Relaxed structures from a DFT study of As on Si's site next to a vacancy of C in SiC (P63mc)

They can include metastable forms and reference structures, such as a clean host or a free molecule. Learned potentials proposed many of the starting structures, and made any amorphous part.

A periodic cell (AsC199Si199, charge -1), relaxed in HSE06:
399
Lattice="15.3638 0 0 -7.6819 13.3055 0 0 0 20.1123" pbc="T T T"
Si 7.682 2.657 -0.002
Si 0.003 5.31 0.011
Si 3.068 5.309 0.013
Si 6.144 5.316 0.003
Si 9.217 5.319 0
Si 12.29 5.318 0.001
Si -1.536 7.976 0.003
Si 1.537 7.974 0.007
Si 4.606 7.975 0.007
Si 7.68 7.979 0.001
Si 10.754 7.98 0
Si 0.001 10.638 0.001
Si 3.073 10.638 0.002
Si 6.144 10.638 -0.001
Si 1.537 13.301 -0.002
C 1.535 2.638 1.875
C 4.618 2.655 1.869
C 7.684 2.655 1.882
C 10.752 2.656 1.882
C 13.817 2.657 1.868
C 0.005 5.302 1.9
C 3.064 5.298 1.902
C 6.144 5.314 1.888
C 9.216 5.317 1.886
C 12.288 5.316 1.886
C -1.534 7.971 1.888
C 1.537 7.968 1.893
C 4.603 7.968 1.893
C 7.68 7.977 1.886
C 10.754 7.978 1.885
C -3.069 10.632 1.879
C 0.003 10.633 1.885
C 3.073 10.633 1.887
C 6.142 10.633 1.883
C 9.218 10.638 1.881
C -4.605 13.289 1.868
C -1.531 13.297 1.878
C 1.538 13.298 1.883
C 4.608 13.297 1.881
C 7.68 13.289 1.867
Si -0.014 1.758 2.49
Si 3.085 1.759 2.495
Si 6.147 1.765 2.512
Si 9.218 1.767 2.513
Si 12.288 1.766 2.509
Si -1.54 4.424 2.515
Si 4.608 4.42 2.521
Si 7.68 4.428 2.516
Si 10.752 4.429 2.515
Si -3.074 7.09 2.516
Si 0.001 7.078 2.523
Si 3.069 7.07 2.531
Si 6.144 7.086 2.519
Si 9.217 7.092 2.515
Si -1.534 9.746 2.515
Si 1.538 9.743 2.519
Si 4.608 9.743 2.519
Si -4.609 9.753 2.513
Si 7.682 9.752 2.515
Si -6.144 12.416 2.509
Si -3.067 12.408 2.506
Si 0.003 12.409 2.513
Si 3.074 12.409 2.514
Si 6.146 12.409 2.512
Si 1.533 4.389 2.551
C -0.053 1.741 4.344
C 3.113 1.742 4.352
C 6.157 1.761 4.4
C 9.218 1.765 4.403
C 12.275 1.765 4.4
C -1.547 4.425 4.408
C 4.61 4.416 4.411
C 7.681 4.428 4.407
C 10.749 4.431 4.407
C -3.077 7.092 4.408
C 0.001 7.071 4.414
C 3.066 7.051 4.425
C 6.145 7.086 4.409
C 9.216 7.094 4.406
C -1.531 9.742 4.406
C 1.54 9.736 4.41
C 4.607 9.736 4.411
C -4.609 9.757 4.403
C 7.683 9.755 4.404
C -6.142 12.424 4.397
C -3.053 12.398 4.389
C 0.01 12.404 4.402
C 3.074 12.405 4.404
C 6.14 12.401 4.4
C 1.525 4.344 4.467
Si 15.355 0.005 5.025
Si 4.615 2.641 5.029
Si 13.814 2.646 5.009
Si 7.685 2.652 5.029
Si 10.747 2.656 5.028
Si 0.001 5.288 5.032
Si 6.141 5.31 5.032
Si 9.214 5.32 5.029
Si 12.284 5.319 5.03
Si -1.536 7.971 5.031
Si 1.538 7.957 5.036
Si 4.601 7.958 5.035
Si 7.68 7.983 5.028
Si 10.751 7.986 5.027
Si -3.067 10.639 5.025
Si 0.005 10.63 5.028
Si 3.075 10.63 5.029
Si 6.144 10.638 5.029
Si -6.144 10.656 5.023
Si -4.583 13.301 5.011
Si -1.526 13.293 5.022
Si 1.541 13.296 5.026
Si 4.61 13.295 5.024
Si 1.52 2.472 5.088
Si 3.055 5.256 5.06
C 3.117 0.032 6.879
C 12.289 0.001 6.909
C 0.032 0.096 6.896
C 4.68 2.649 6.909
C 7.7 2.66 6.914
C 10.737 2.666 6.913
C 13.738 2.665 6.903
C 3.038 5.219 6.943
C 6.146 5.32 6.918
C 9.211 5.33 6.915
C 12.272 5.335 6.918
C -0.035 5.363 6.92
C -4.618 8 6.913
C -1.547 7.993 6.916
C 1.538 7.961 6.922
C 4.601 7.96 6.92
C 7.681 7.994 6.913
C 0.008 10.633 6.914
C 3.077 10.635 6.915
C -6.143 10.674 6.905
C -3.075 10.659 6.911
C 6.158 10.664 6.914
C -1.505 13.294 6.908
C 1.547 13.3 6.912
Si 1.694 1.251 7.324
Si 4.644 0.887 7.524
Si 7.696 0.886 7.539
Si 10.758 0.89 7.539
Si 13.833 0.894 7.529
As 0.049 3.489 7.529
Si 6.166 3.545 7.541
Si 9.215 3.553 7.543
Si 12.255 3.563 7.547
Si 7.675 6.22 7.543
Si 10.741 6.226 7.543
Si -3.081 8.89 7.54
Si 0.001 8.861 7.544
Si 3.072 8.859 7.544
Si 6.145 8.878 7.541
Si 9.213 8.899 7.538
Si -1.528 11.53 7.537
Si 1.542 11.527 7.54
Si 4.613 11.536 7.537
Si -4.613 11.583 7.526
Si 7.708 11.61 7.529
Si 3.077 3.36 7.632
Si -1.564 6.226 7.555
Si 1.541 6.18 7.557
Si 4.586 6.163 7.551
C 4.623 0.902 9.424
C 7.688 0.892 9.433
C 10.755 0.895 9.433
C 13.823 0.909 9.425
C 1.541 0.96 9.369
C 6.157 3.556 9.438
C 9.218 3.558 9.437
C 12.278 3.563 9.438
C -1.55 6.228 9.443
C 1.535 6.207 9.448
C 4.611 6.217 9.442
C 7.68 6.222 9.436
C 10.748 6.225 9.436
C -3.079 8.889 9.434
C -0.001 8.874 9.437
C 3.072 8.874 9.436
C 6.147 8.886 9.433
C 9.215 8.891 9.431
C -1.533 11.538 9.431
C 1.539 11.535 9.434
C 4.61 11.541 9.431
C -4.612 11.562 9.421
C 7.688 11.564 9.422
C -0.033 3.58 9.513
C 3.106 3.57 9.512
Si 0.027 0.05 10.01
Si 3.054 0.049 10.01
Si 6.146 0.01 10.049
Si 12.296 0.012 10.048
Si -6.145 10.673 10.041
Si -3.081 10.668 10.046
Si 6.156 10.667 10.043
Si 9.221 0.005 10.053
Si 1.547 2.679 10.073
Si 4.625 2.67 10.075
Si 7.685 2.667 10.056
Si 10.749 2.668 10.057
Si 13.806 2.673 10.072
Si -0.016 5.349 10.078
Si 3.084 5.33 10.077
Si 6.146 5.327 10.057
Si 9.214 5.333 10.055
Si 12.282 5.335 10.06
Si -4.615 8.001 10.052
Si -1.545 8.001 10.058
Si 1.536 7.985 10.058
Si 4.613 7.992 10.053
Si 7.682 7.998 10.052
Si 0 10.65 10.053
Si 3.076 10.65 10.052
C 0.004 0.021 11.921
C 3.07 0.02 11.92
C 6.148 0.007 11.939
C 9.22 0.005 11.941
C 12.291 0.008 11.938
C 7.684 2.666 11.945
C 10.752 2.667 11.945
C -3.077 5.332 11.946
C 6.146 5.329 11.945
C 9.216 5.33 11.943
C -4.612 7.995 11.94
C -1.54 7.995 11.945
C 1.536 7.992 11.946
C 4.611 7.992 11.942
C 7.682 7.993 11.94
C -6.146 10.659 11.933
C -3.076 10.658 11.936
C 0 10.651 11.941
C 3.074 10.651 11.94
C 6.149 10.657 11.934
C 1.533 2.679 11.962
C 4.62 2.665 11.96
C 13.818 2.669 11.955
C -0.005 5.34 11.961
C 3.073 5.339 11.963
Si -0.001 1.784 12.571
Si 3.072 1.784 12.57
Si 6.149 1.777 12.576
Si 9.218 1.778 12.571
Si 12.287 1.779 12.575
Si -1.54 4.444 12.576
Si 1.535 4.449 12.581
Si 4.609 4.442 12.576
Si 7.681 4.441 12.571
Si 10.752 4.442 12.572
Si -3.076 7.107 12.571
Si -0.002 7.111 12.579
Si 3.074 7.108 12.579
Si 6.146 7.104 12.569
Si 9.217 7.105 12.568
Si -4.612 9.771 12.563
Si -1.54 9.77 12.567
Si 1.537 9.765 12.57
Si 4.614 9.767 12.565
Si 7.684 9.77 12.562
Si -6.145 12.438 12.553
Si -3.08 12.434 12.556
Si 0 12.424 12.567
Si 3.076 12.424 12.567
Si 6.154 12.433 12.555
C -0.002 1.779 14.464
C 3.073 1.779 14.464
C 6.149 1.776 14.467
C 9.218 1.776 14.463
C 12.288 1.777 14.466
C -1.539 4.441 14.468
C 1.535 4.444 14.472
C 4.609 4.44 14.468
C 7.681 4.439 14.464
C 10.753 4.439 14.464
C -3.074 7.102 14.463
C -0.001 7.105 14.47
C 3.073 7.105 14.47
C 6.146 7.101 14.463
C 9.218 7.101 14.462
C -4.61 9.763 14.457
C -1.538 9.763 14.461
C 1.537 9.762 14.463
C 4.611 9.762 14.46
C 7.682 9.763 14.457
C -6.146 12.426 14.452
C -3.075 12.425 14.454
C 0 12.421 14.461
C 3.074 12.421 14.46
C 6.147 12.424 14.454
Si 0 0.004 15.078
Si 3.072 0.005 15.078
Si 6.145 0.002 15.081
Si 9.219 0.002 15.082
Si 12.292 0.002 15.08
Si -1.538 2.664 15.084
Si 1.535 2.666 15.083
Si 4.61 2.664 15.084
Si 7.683 2.663 15.084
Si 10.753 2.664 15.084
Si -3.074 5.327 15.085
Si -0.002 5.328 15.088
Si 3.073 5.328 15.088
Si 6.145 5.327 15.085
Si 9.217 5.326 15.084
Si -4.611 7.989 15.081
Si -1.538 7.99 15.086
Si 1.536 7.989 15.089
Si 4.61 7.989 15.086
Si 7.681 7.989 15.081
Si 0 10.648 15.083
Si 3.074 10.647 15.082
Si -6.146 10.652 15.075
Si -3.074 10.651 15.078
Si 6.147 10.65 15.078
C -0.001 -0.001 16.965
C 3.073 -0.001 16.965
C -1.538 2.662 16.969
C 1.536 2.661 16.969
C 4.61 2.661 16.969
C 7.683 2.661 16.969
C 10.753 2.661 16.969
C -3.074 5.324 16.971
C -0.001 5.323 16.974
C 3.072 5.323 16.974
C 6.145 5.324 16.971
C 9.217 5.324 16.97
C -4.61 7.985 16.968
C -1.537 7.983 16.972
C 1.536 7.983 16.975
C 4.609 7.983 16.973
C 7.681 7.984 16.969
C -6.146 10.645 16.963
C -3.073 10.644 16.965
C 0 10.643 16.97
C 3.073 10.643 16.969
C 6.145 10.644 16.965
C -1.536 13.303 16.967
C 1.537 13.304 16.968
C 4.609 13.304 16.967
Si 1.536 0.885 17.594
Si 4.609 0.885 17.595
Si 7.682 0.886 17.596
Si 10.755 0.886 17.596
Si 13.827 0.885 17.595
Si 0 3.547 17.599
Si 3.072 3.547 17.599
Si 6.146 3.548 17.597
Si 9.218 3.548 17.598
Si 12.289 3.549 17.596
Si -1.536 6.208 17.603
Si 1.536 6.207 17.605
Si 4.607 6.208 17.604
Si 7.681 6.21 17.6
Si 10.754 6.21 17.599
Si -3.073 8.87 17.598
Si 0 8.869 17.602
Si 3.073 8.869 17.602
Si 6.144 8.87 17.599
Si 9.217 8.871 17.596
Si -4.61 11.53 17.593
Si -1.536 11.53 17.597
Si 1.537 11.53 17.598
Si 4.609 11.53 17.597
Si 7.681 11.529 17.593
C 1.536 0.879 19.482
C 4.611 0.881 19.484
C 7.683 0.883 19.487
C 10.755 0.883 19.487
C 13.826 0.882 19.484
C -0.001 3.542 19.488
C 3.072 3.541 19.488
C 6.148 3.545 19.485
C 9.218 3.546 19.489
C 12.287 3.546 19.484
C -1.534 6.202 19.496
C 1.536 6.201 19.497
C 4.605 6.201 19.498
C 7.68 6.206 19.491
C 10.754 6.206 19.49
C -3.072 8.864 19.489
C 0.001 8.864 19.494
C 3.072 8.864 19.494
C 6.142 8.863 19.491
C 9.217 8.866 19.488
C -4.608 11.523 19.482
C -1.535 11.525 19.488
C 1.537 11.526 19.49
C 4.608 11.526 19.489
C 7.68 11.523 19.483
Si 1.536 2.652 20.11
Si 4.613 2.657 20.106
Si 10.753 2.658 20.11
Si 13.823 2.658 20.104
Si -3.072 10.637 20.109
Si 9.218 10.64 20.109
Si -4.609 13.297 20.103
Si -1.535 13.3 20.108
Si 4.609 13.301 20.109
Si 7.682 13.296 20.103

A periodic cell (AsC199Si199, charge -1), relaxed in HSE06:
399
Lattice="15.3638 0 0 -7.6819 13.3055 0 0 0 20.1123" pbc="T T T"
Si 0.005 0.006 0.02
Si 3.075 0.001 0.01
Si 12.295 0 0.002
Si -1.526 2.657 0.02
Si 1.541 2.658 0.027
Si 4.61 2.658 0.01
Si 7.685 2.66 -0.002
Si 10.76 2.66 0.002
Si -3.067 5.319 0.006
Si 0.009 5.315 0.02
Si 3.07 5.315 0.02
Si 6.145 5.319 0.003
Si 9.221 5.321 0.001
Si -4.607 7.982 0.001
Si -1.533 7.98 0.002
Si 1.538 7.98 0.002
Si 4.61 7.981 0.001
Si 7.683 7.982 0
Si -6.143 10.646 0.003
Si -3.071 10.642 -0.002
Si 3.075 10.643 -0.001
Si 6.148 10.644 0.001
C 0.007 0.009 1.909
C 3.079 -0.001 1.894
C 12.295 -0.001 1.885
C -1.519 2.656 1.909
C 1.548 2.654 1.912
C 4.613 2.656 1.894
C 7.69 2.66 1.881
C 10.763 2.659 1.886
C -3.067 5.319 1.891
C 0.013 5.31 1.909
C 3.068 5.312 1.909
C 6.148 5.319 1.887
C 9.223 5.32 1.886
C -4.605 7.981 1.886
C -1.531 7.977 1.886
C 1.539 7.98 1.885
C 4.612 7.981 1.883
C 7.685 7.982 1.885
C -6.142 10.644 1.887
C -3.068 10.638 1.881
C 0.004 10.641 1.882
C 3.076 10.643 1.883
C 6.149 10.643 1.883
C -1.53 13.302 1.879
C 1.541 13.304 1.882
Si 6.154 1.77 2.513
Si 9.225 1.772 2.514
Si 12.302 1.773 2.522
Si -1.529 4.431 2.532
Si 4.612 4.43 2.528
Si 7.685 4.433 2.515
Si 10.76 4.433 2.518
Si -3.068 7.093 2.518
Si 0.007 7.088 2.522
Si 3.075 7.092 2.519
Si 6.148 7.094 2.515
Si 9.221 7.094 2.515
Si -4.605 9.756 2.515
Si -1.531 9.752 2.514
Si 1.54 9.754 2.513
Si 4.613 9.755 2.513
Si 7.685 9.757 2.515
Si -6.14 12.419 2.528
Si -3.065 12.413 2.513
Si 0.005 12.415 2.511
Si 3.077 12.417 2.513
Si 6.151 12.419 2.519
Si 0.029 1.784 2.592
Si 3.076 1.772 2.558
Si 1.542 4.405 2.592
C 3.125 1.744 4.434
C 6.177 1.766 4.396
C 9.23 1.771 4.403
C 12.296 1.771 4.411
C -1.533 4.433 4.421
C 4.614 4.431 4.415
C 7.687 4.433 4.405
C 10.758 4.434 4.409
C -3.07 7.094 4.409
C 0.005 7.094 4.411
C 3.078 7.103 4.401
C 6.149 7.095 4.405
C 9.221 7.095 4.406
C -1.528 9.748 4.403
C -4.605 9.753 4.406
C 1.54 9.756 4.403
C 4.611 9.756 4.403
C 7.684 9.755 4.405
C -6.139 12.416 4.415
C -3.05 12.396 4.396
C 0.01 12.412 4.401
C 3.076 12.416 4.403
C 6.143 12.411 4.401
C 0.037 1.787 4.493
C 1.544 4.396 4.493
Si 15.358 0.003 5.036
Si 4.64 2.645 5.028
Si -1.519 2.652 5.033
Si 7.696 2.657 5.026
Si 10.761 2.659 5.029
Si -3.068 5.319 5.033
Si 0.017 5.312 5.033
Si 3.068 5.325 5.036
Si 6.146 5.319 5.029
Si 9.221 5.321 5.028
Si -4.607 7.982 5.028
Si -1.531 7.979 5.029
Si 1.541 7.982 5.025
Si 4.611 7.984 5.027
Si 7.683 7.983 5.027
Si -6.142 10.645 5.029
Si -3.063 10.634 5.026
Si 0.005 10.641 5.024
Si 3.076 10.643 5.024
Si 6.146 10.643 5.027
Si -4.58 13.287 5.028
Si -1.526 13.299 5.02
Si 1.542 13.303 5.024
Si 4.612 13.302 5.025
Si 1.703 2.565 5.43
C 9.218 -0.001 6.911
C 4.68 2.651 6.902
C 7.699 2.664 6.911
C 10.742 2.663 6.916
C 13.75 2.654 6.92
C 6.152 5.327 6.913
C 9.218 5.324 6.915
C 12.282 5.327 6.921
C -0.032 5.393 6.92
C 3.1 5.398 6.909
C -1.545 7.993 6.916
C 1.534 7.997 6.911
C 4.618 7.997 6.912
C 7.683 7.983 6.914
C 10.753 7.983 6.915
C -3.066 10.628 6.911
C 0 10.645 6.911
C 3.071 10.645 6.911
C 6.138 10.63 6.912
C 9.218 10.637 6.913
C -4.565 13.249 6.902
C 7.63 13.244 6.909
C -1.526 13.299 6.906
C 4.596 13.301 6.911
Si 1.524 0.878 7.333
Si 3.075 3.564 7.334
Si 4.615 0.883 7.521
Si 7.682 0.889 7.535
Si 10.749 0.888 7.54
Si 13.814 0.87 7.537
As 0.055 3.516 7.518
Si 6.163 3.549 7.538
Si 9.216 3.549 7.541
Si 1.544 6.229 7.537
Si 4.62 6.228 7.541
Si 7.681 6.211 7.54
Si 10.748 6.213 7.544
Si -3.075 8.872 7.541
Si -0.004 8.875 7.54
Si 3.075 8.873 7.538
Si 6.145 8.871 7.54
Si 9.217 8.87 7.54
Si -4.601 11.516 7.538
Si -1.538 11.53 7.535
Si 1.535 11.532 7.538
Si 4.608 11.527 7.538
Si 7.671 11.513 7.541
Si 12.26 3.556 7.552
Si -1.559 6.232 7.552
C 1.524 0.922 9.332
C 3.036 3.542 9.332
C 4.607 0.888 9.413
C 7.677 0.89 9.43
C 10.748 0.89 9.434
C 13.816 0.894 9.428
C 6.14 3.554 9.429
C 9.209 3.552 9.436
C 12.271 3.556 9.442
C -1.554 6.223 9.442
C 1.524 6.216 9.428
C 4.608 6.213 9.431
C 7.678 6.212 9.434
C 10.746 6.214 9.438
C -3.081 8.877 9.436
C -0.006 8.875 9.434
C 3.07 8.873 9.433
C 6.142 8.872 9.435
C 9.214 8.872 9.434
C -4.617 11.533 9.429
C -1.541 11.534 9.43
C 1.533 11.534 9.432
C 4.606 11.533 9.433
C 7.678 11.531 9.431
C -0.04 3.571 9.491
Si 0.008 0.016 10.009
Si 3.052 0.02 10.002
Si 6.136 0.005 10.044
Si 1.531 2.664 10.011
Si 4.581 2.669 10.002
Si 3.063 5.307 10.009
Si 9.212 0.003 10.052
Si 12.286 0.002 10.051
Si 7.671 2.664 10.051
Si 10.741 2.663 10.058
Si 13.797 2.664 10.063
Si -0.018 5.347 10.063
Si 6.139 5.324 10.05
Si 9.211 5.325 10.056
Si 12.28 5.329 10.061
Si -1.545 7.994 10.058
Si 1.532 7.987 10.051
Si 4.606 7.983 10.053
Si 7.678 7.986 10.054
Si 10.749 7.988 10.056
Si -0.006 10.649 10.052
Si 3.069 10.646 10.052
Si 6.144 10.647 10.053
Si 9.214 10.649 10.05
Si -3.081 10.653 10.051
C 0.001 0.008 11.914
C 3.059 0.01 11.909
C 6.138 0.004 11.933
C 9.213 0.002 11.94
C 12.286 0.003 11.939
C 1.53 2.665 11.915
C 4.594 2.668 11.909
C 7.675 2.664 11.939
C 10.747 2.663 11.945
C 13.816 2.663 11.947
C -0.007 5.331 11.947
C 3.066 5.317 11.914
C 6.141 5.325 11.939
C 9.213 5.324 11.943
C 12.284 5.326 11.947
C -1.542 7.989 11.945
C 1.532 7.986 11.939
C 4.605 7.985 11.94
C 7.678 7.986 11.942
C 10.75 7.987 11.943
C -3.079 10.649 11.939
C -0.005 10.648 11.94
C 3.069 10.647 11.94
C 6.142 10.647 11.94
C 9.214 10.647 11.939
Si 3.064 1.779 12.548
Si -0.002 1.777 12.555
Si 6.131 1.781 12.553
Si 9.21 1.776 12.57
Si 12.283 1.775 12.574
Si -1.542 4.438 12.572
Si 1.533 4.435 12.555
Si 4.6 4.435 12.553
Si 7.675 4.437 12.568
Si 10.749 4.437 12.573
Si -3.078 7.1 12.573
Si -0.004 7.103 12.574
Si 3.068 7.091 12.557
Si 6.141 7.097 12.568
Si 9.214 7.099 12.57
Si -4.614 9.762 12.568
Si -1.542 9.764 12.57
Si 1.533 9.76 12.568
Si 4.606 9.759 12.568
Si 7.679 9.761 12.568
Si -6.15 12.426 12.553
Si -3.086 12.427 12.553
Si -0.008 12.423 12.565
Si 3.069 12.42 12.568
Si 6.148 12.425 12.557
C 3.068 1.776 14.449
C -0.002 1.776 14.453
C 6.138 1.778 14.451
C 9.214 1.776 14.462
C 12.287 1.775 14.465
C -1.539 4.437 14.465
C 1.534 4.435 14.453
C 4.605 4.436 14.452
C 7.679 4.437 14.461
C 10.752 4.437 14.465
C -3.075 7.098 14.465
C -0.003 7.099 14.465
C 3.07 7.094 14.455
C 6.143 7.097 14.461
C 9.216 7.098 14.463
C -4.612 9.759 14.461
C -1.54 9.76 14.462
C 1.534 9.758 14.461
C 4.607 9.758 14.462
C 7.68 9.759 14.461
C -6.148 12.422 14.452
C -3.08 12.423 14.451
C -0.004 12.421 14.459
C 3.071 12.42 14.461
C 6.146 12.422 14.455
Si 0 0.003 15.079
Si 3.068 0.004 15.077
Si 6.139 0.004 15.075
Si 9.215 0.001 15.081
Si 12.291 0.001 15.082
Si -1.537 2.662 15.084
Si 1.534 2.662 15.078
Si 4.603 2.663 15.077
Si 7.676 2.662 15.079
Si 10.752 2.662 15.086
Si -3.075 5.323 15.087
Si -0.001 5.322 15.084
Si 3.07 5.321 15.079
Si 6.14 5.322 15.08
Si 9.215 5.323 15.084
Si -1.539 7.985 15.086
Si 1.536 7.983 15.082
Si 4.606 7.982 15.081
Si 7.679 7.985 15.083
Si 10.752 7.985 15.084
Si -6.148 10.649 15.08
Si -3.077 10.649 15.079
Si -0.003 10.646 15.082
Si 3.071 10.645 15.082
Si 6.145 10.648 15.081
C 0.001 0.002 16.969
C 3.071 0.002 16.966
C 6.143 0.001 16.964
C 9.218 0 16.967
C 12.293 0 16.97
C -1.534 2.661 16.972
C 1.536 2.661 16.969
C 4.606 2.662 16.966
C 7.68 2.661 16.967
C 10.756 2.662 16.972
C -3.072 5.322 16.974
C 0.001 5.32 16.972
C 3.071 5.32 16.969
C 6.143 5.322 16.969
C 9.218 5.323 16.97
C -4.61 7.984 16.97
C -1.536 7.982 16.972
C 1.537 7.981 16.97
C 4.608 7.982 16.969
C 7.681 7.984 16.969
C -6.147 10.647 16.969
C -3.074 10.646 16.967
C 0 10.644 16.967
C 3.073 10.644 16.968
C 6.146 10.646 16.969
Si 1.537 0.889 17.604
Si 4.607 0.888 17.598
Si 7.681 0.887 17.595
Si 10.756 0.887 17.599
Si 13.83 0.888 17.604
Si 0.003 3.547 17.607
Si 3.071 3.547 17.604
Si 6.143 3.547 17.599
Si 9.218 3.548 17.599
Si 12.294 3.546 17.605
Si -1.533 6.207 17.605
Si 1.537 6.207 17.604
Si 4.606 6.207 17.602
Si 7.68 6.209 17.599
Si 10.755 6.209 17.601
Si -3.073 8.871 17.599
Si 0.001 8.87 17.599
Si 3.073 8.87 17.599
Si 6.145 8.871 17.598
Si 9.218 8.872 17.599
Si -4.61 11.534 17.599
Si -1.537 11.532 17.595
Si 1.536 11.531 17.597
Si 4.61 11.532 17.599
Si 7.682 11.535 17.602
C 1.539 0.888 19.498
C 4.611 0.886 19.49
C 7.684 0.886 19.486
C 10.758 0.886 19.489
C 13.832 0.887 19.497
C 0.007 3.544 19.501
C 3.073 3.545 19.498
C 6.146 3.546 19.491
C 9.222 3.547 19.489
C 12.299 3.544 19.498
C -1.529 6.204 19.498
C 1.539 6.205 19.497
C 4.606 6.205 19.496
C 7.683 6.208 19.49
C 10.758 6.207 19.492
C -3.07 8.868 19.489
C 0.002 8.868 19.489
C 3.074 8.869 19.489
C 6.147 8.87 19.488
C 9.22 8.871 19.49
C -4.607 11.532 19.491
C -1.534 11.53 19.486
C 1.538 11.53 19.488
C 4.611 11.531 19.49
C 7.684 11.536 19.496
Si 6.148 -0.001 20.11
Si 9.221 -0.001 20.11
Si 0.002 10.643 20.11
